Relaxed structures: P42/mnm ZnF2(100) on Cmcm InI(001)

4 cells of ZnF2(100) on 2 of InI(001), with [010] along [100]; the film is strained by +3.6% and +0.8% in the plane and −3.3% along its normal. The learned potential PET-MAD placed the film on the substrate, for up to three pairs of terminations. DFT then relaxed up to 6 Å on each side of the interface, with the rest of the substrate held and the rest of the film rigid, and the same atoms of each slab alone.

The interface (64 F, 20 I, 20 In and 32 Zn atoms), relaxed in r2SCAN+rVV10:
136
Lattice="4.8519 0 0 0 12.6285 0 0 0 56" pbc="T T F"
I 2.421 1.629 7.514
I 4.847 7.943 7.514
In 2.417 4.804 7.618
In 4.843 11.119 7.618
In 0.014 1.176 9.765
In 2.44 7.491 9.765
I 4.848 4.383 9.86
I 2.422 10.697 9.86
I 2.426 1.847 12.255
In 2.426 5.055 12.255
I 0 8.162 12.255
In 0 11.369 12.255
In 0 1.259 14.61
I 0 4.467 14.61
In 2.426 7.573 14.61
I 2.426 10.781 14.61
I 2.426 1.847 16.966
In 2.426 5.055 16.966
I 0 8.162 16.966
In 0 11.369 16.966
In 0 1.259 19.321
I 0 4.467 19.321
In 2.426 7.573 19.321
I 2.426 10.781 19.321
I 2.426 1.847 21.677
In 2.426 5.055 21.677
I 0 8.162 21.677
In 0 11.369 21.677
In 0 1.259 24.032
I 0 4.467 24.032
In 2.426 7.573 24.032
I 2.426 10.781 24.032
I 4.824 8.17 26.183
In 4.811 11.46 26.266
In 2.712 5.006 26.578
I 2.474 1.695 26.979
In 2.347 7.781 28.814
I 0.234 4.828 29.031
I 0.554 10.755 29.327
In 1.193 1.52 29.758
F 2.91 0.085 30.663
F 2.851 2.914 30.684
F 2.862 6.403 30.834
F 2.971 9.138 30.777
Zn 3.705 4.648 31.362
Zn 3.712 10.948 31.382
Zn 3.963 1.49 31.635
Zn 3.84 7.775 31.901
F 4.801 3.16 32.415
F 0.017 6.182 32.405
F 4.838 9.376 32.478
F 4.786 12.456 32.456
F 2.384 4.626 32.906
F 2.361 10.943 32.874
F 2.375 1.477 32.952
F 2.325 7.789 33.124
Zn 1.425 3.059 33.808
Zn 1.424 12.52 33.81
Zn 1.394 6.161 33.864
Zn 1.39 9.406 33.881
F 0.451 1.482 34.703
F 0.397 7.771 34.725
F 0.485 4.609 34.764
F 0.503 10.968 34.784
F 2.903 3.046 35.183
F 2.894 6.182 35.203
F 2.896 9.381 35.204
F 2.903 12.514 35.179
Zn 3.822 1.466 36.102
Zn 3.822 4.623 36.102
Zn 3.822 7.78 36.102
Zn 3.822 10.937 36.102
F 4.741 3.048 37.028
F 4.741 6.205 37.028
F 4.741 9.363 37.028
F 4.741 12.52 37.028
F 2.316 1.471 37.441
F 2.316 4.628 37.441
F 2.316 7.785 37.441
F 2.316 10.943 37.441
Zn 1.397 3.045 38.366
Zn 1.397 6.202 38.366
Zn 1.397 9.359 38.366
Zn 1.397 12.516 38.366
F 0.479 1.46 39.292
F 0.479 4.617 39.292
F 0.479 7.774 39.292
F 0.479 10.931 39.292
F 2.906 3.038 39.704
F 2.906 6.195 39.704
F 2.906 9.352 39.704
F 2.906 12.51 39.704
Zn 3.822 1.466 40.63
Zn 3.822 4.623 40.63
Zn 3.822 7.78 40.63
Zn 3.822 10.937 40.63
F 4.741 3.048 41.555
F 4.741 6.205 41.555
F 4.741 9.363 41.555
F 4.741 12.52 41.555
F 2.316 1.471 41.968
F 2.316 4.628 41.968
F 2.316 7.785 41.968
F 2.316 10.943 41.968
Zn 1.397 3.045 42.893
Zn 1.397 6.202 42.893
Zn 1.397 9.359 42.893
Zn 1.397 12.516 42.893
F 0.483 1.464 43.822
F 0.483 4.622 43.822
F 0.483 7.779 43.822
F 0.483 10.936 43.822
F 2.907 3.044 44.23
F 2.907 6.201 44.23
F 2.907 9.358 44.23
F 2.907 12.515 44.23
Zn 3.823 1.466 45.157
Zn 3.823 4.623 45.157
Zn 3.823 7.78 45.157
Zn 3.823 10.937 45.157
F 4.761 3.044 46.072
F 4.761 6.201 46.072
F 4.761 9.358 46.072
F 4.761 12.515 46.072
F 2.41 1.467 46.562
F 2.41 4.624 46.562
F 2.41 7.781 46.562
F 2.41 10.938 46.562
Zn 1.351 3.04 47.459
Zn 1.351 6.198 47.459
Zn 1.351 9.355 47.459
Zn 1.351 12.512 47.459
F 0.806 1.462 48.439
F 0.806 4.619 48.439
F 0.806 7.776 48.439
F 0.806 10.933 48.439

The slab of Cmcm InI(001) alone (20 I and 20 In atoms), relaxed in r2SCAN+rVV10:
40
Lattice="4.8519 0 0 0 12.6285 0 0 0 34.56" pbc="T T F"
I 2.421 1.629 6.642
I 4.847 7.943 6.642
In 2.417 4.804 6.747
In 4.843 11.119 6.747
In 0.014 1.176 8.893
In 2.44 7.491 8.893
I 4.848 4.383 8.989
I 2.422 10.697 8.989
I 2.426 1.847 11.383
In 2.426 5.055 11.383
I 0 8.162 11.383
In 0 11.369 11.383
In 0 1.259 13.739
I 0 4.467 13.739
In 2.426 7.573 13.739
I 2.426 10.781 13.739
I 2.426 1.847 16.094
In 2.426 5.055 16.094
I 0 8.162 16.094
In 0 11.369 16.094
In 0 1.259 18.45
I 0 4.467 18.45
In 2.426 7.573 18.45
I 2.426 10.781 18.45
I 2.426 1.847 20.805
In 2.426 5.055 20.805
I 0 8.162 20.805
In 0 11.369 20.805
In 0 1.259 23.161
I 0 4.467 23.161
In 2.426 7.573 23.161
I 2.426 10.781 23.161
I 2.429 1.939 25.544
I 0.002 8.258 25.544
In 2.438 5.129 25.648
In 0.015 11.447 25.649
In 2.426 7.807 27.75
In 0.001 1.495 27.75
I 0.004 4.626 27.895
I 2.431 10.939 27.892

The strained slab of P42/mnm ZnF2(100) alone (64 F and 32 Zn atoms), relaxed in r2SCAN+rVV10:
96
Lattice="4.8519 0 0 0 12.6285 0 0 0 32" pbc="T T F"
F 3.214 3.035 7.069
F 3.215 6.192 7.068
F 3.216 9.349 7.068
F 3.215 12.506 7.068
Zn 3.745 1.456 8.053
Zn 3.745 4.613 8.053
Zn 3.745 7.77 8.053
Zn 3.745 10.927 8.053
F 4.819 3.036 8.938
F 4.818 6.193 8.939
F 4.818 9.35 8.939
F 4.818 12.507 8.939
F 2.311 1.457 9.434
F 2.312 4.615 9.435
F 2.313 7.771 9.435
F 2.312 10.929 9.435
Zn 1.371 3.036 10.349
Zn 1.371 6.193 10.349
Zn 1.371 9.35 10.349
Zn 1.371 12.507 10.35
F 0.451 1.458 11.27
F 0.451 4.615 11.269
F 0.45 7.772 11.269
F 0.45 10.929 11.269
F 2.881 3.035 11.683
F 2.882 6.192 11.681
F 2.882 9.35 11.681
F 2.881 12.507 11.682
Zn 3.797 1.457 12.607
Zn 3.797 4.614 12.607
Zn 3.797 7.771 12.607
Zn 3.797 10.928 12.607
F 4.716 3.039 13.532
F 4.716 6.197 13.532
F 4.716 9.354 13.532
F 4.716 12.511 13.532
F 2.291 1.462 13.945
F 2.291 4.619 13.945
F 2.291 7.777 13.945
F 2.291 10.934 13.945
Zn 1.373 3.036 14.87
Zn 1.373 6.193 14.87
Zn 1.373 9.35 14.87
Zn 1.373 12.507 14.87
F 0.454 1.451 15.797
F 0.454 4.608 15.797
F 0.454 7.765 15.797
F 0.454 10.922 15.797
F 2.881 3.029 16.208
F 2.881 6.186 16.208
F 2.881 9.343 16.208
F 2.881 12.501 16.208
Zn 3.797 1.457 17.134
Zn 3.797 4.614 17.134
Zn 3.797 7.771 17.134
Zn 3.797 10.928 17.134
F 4.716 3.039 18.059
F 4.716 6.197 18.059
F 4.716 9.354 18.059
F 4.716 12.511 18.059
F 2.291 1.462 18.472
F 2.291 4.619 18.472
F 2.291 7.777 18.472
F 2.291 10.934 18.472
Zn 1.373 3.036 19.398
Zn 1.373 6.193 19.398
Zn 1.373 9.35 19.398
Zn 1.373 12.507 19.398
F 0.459 1.455 20.326
F 0.459 4.613 20.326
F 0.459 7.77 20.326
F 0.459 10.927 20.326
F 2.882 3.035 20.734
F 2.882 6.192 20.734
F 2.882 9.349 20.734
F 2.882 12.506 20.734
Zn 3.798 1.457 21.661
Zn 3.798 4.614 21.661
Zn 3.798 7.771 21.661
Zn 3.798 10.928 21.661
F 4.737 3.035 22.577
F 4.737 6.192 22.577
F 4.737 9.349 22.577
F 4.737 12.506 22.577
F 2.385 1.458 23.066
F 2.385 4.615 23.066
F 2.385 7.772 23.066
F 2.385 10.929 23.066
Zn 1.326 3.031 23.964
Zn 1.326 6.189 23.964
Zn 1.326 9.346 23.964
Zn 1.326 12.503 23.964
F 0.781 1.453 24.943
F 0.781 4.61 24.943
F 0.781 7.767 24.943
F 0.781 10.924 24.943
